Relaxed structures: Fm-3m PbS(111) on P63/mmc InSe(0001)

2 cells of PbS(111) on 2 of InSe(0001), with [10-1] along [11-20]; the film is strained by −4.2% and −4.2% in the plane and +5.1% along its normal. The learned potential PET-MAD placed the film on the substrate, for up to three pairs of terminations. DFT then relaxed up to 6 Å on each side of the interface, with the rest of the substrate held and the rest of the film rigid, and the same atoms of each slab alone.

The interface (12 In, 14 Pb, 14 S and 12 Se atoms), relaxed in r2SCAN+rVV10:
52
Lattice="4.0256 0 0 0 6.9726 0 0 0 64" pbc="T T F"
Se 0.006 2.33 7.24
Se 2.019 5.816 7.24
In 2.019 1.17 8.509
In 0.006 4.656 8.509
In 2.013 1.162 11.307
In 0 4.648 11.307
Se 0 2.324 12.574
Se 2.013 5.81 12.574
Se 2.013 1.162 15.703
Se 0 4.648 15.703
In 0 2.324 16.971
In 2.013 5.81 16.971
In 0 2.324 19.762
In 2.013 5.81 19.762
Se 2.013 1.162 21.03
Se 0 4.648 21.03
Se 0 2.324 24.159
Se 2.013 5.81 24.159
In 2.013 1.161 25.414
In 0 4.652 25.433
In 2.01 1.127 28.192
In 4.024 4.657 28.229
Se 4.023 2.296 29.449
Se 2.011 5.808 29.513
Pb 2.004 3.387 32.218
S 4.017 4.699 33.467
S 2.003 1.202 33.73
Pb 4.016 2.344 35.38
Pb 2.003 5.865 35.459
S 4.016 0.034 37.132
S 2.003 3.55 37.307
Pb 2.003 1.219 39.016
Pb 4.016 4.705 39.016
S 4.016 2.381 40.819
S 2.003 5.867 40.819
Pb 4.016 0.057 42.623
Pb 2.003 3.543 42.623
S 2.003 1.219 44.427
S 4.016 4.705 44.427
Pb 4.016 2.381 46.231
Pb 2.003 5.867 46.231
S 4.016 0.057 48.034
S 2.003 3.543 48.034
Pb 2.003 1.219 49.838
Pb 4.016 4.705 49.838
S 2.005 5.831 51.571
S 4.017 2.434 51.744
Pb 2.007 3.552 53.439
Pb 4.019 0.082 53.493
S 2.006 1.179 55.15
S 4.018 4.809 55.456
Pb 2.007 6.072 56.765

The strained slab of Fm-3m PbS(111) alone (14 Pb and 14 S atoms), relaxed in r2SCAN+rVV10:
28
Lattice="4.0256 0 0 0 6.9726 0 0 0 38.4" pbc="T T F"
Pb 1.998 3.314 6.941
S 4.011 4.623 8.178
S 1.999 1.194 8.539
Pb 4.011 2.345 10.165
Pb 1.998 5.835 10.215
S 4.011 6.972 11.875
S 1.998 3.525 12.107
Pb 1.998 1.197 13.789
Pb 4.011 4.683 13.789
S 4.011 2.359 15.593
S 1.998 5.845 15.593
Pb 4.011 0.035 17.397
Pb 1.998 3.521 17.397
S 1.998 1.197 19.201
S 4.011 4.683 19.201
Pb 4.011 2.359 21.004
Pb 1.998 5.845 21.004
S 4.011 0.035 22.808
S 1.998 3.521 22.808
Pb 1.998 1.197 24.612
Pb 4.011 4.683 24.612
S 2.001 5.81 26.345
S 4.013 2.413 26.518
Pb 2.003 3.53 28.213
Pb 4.015 0.061 28.267
S 2.002 1.158 29.924
S 4.014 4.787 30.23
Pb 2.002 6.05 31.539
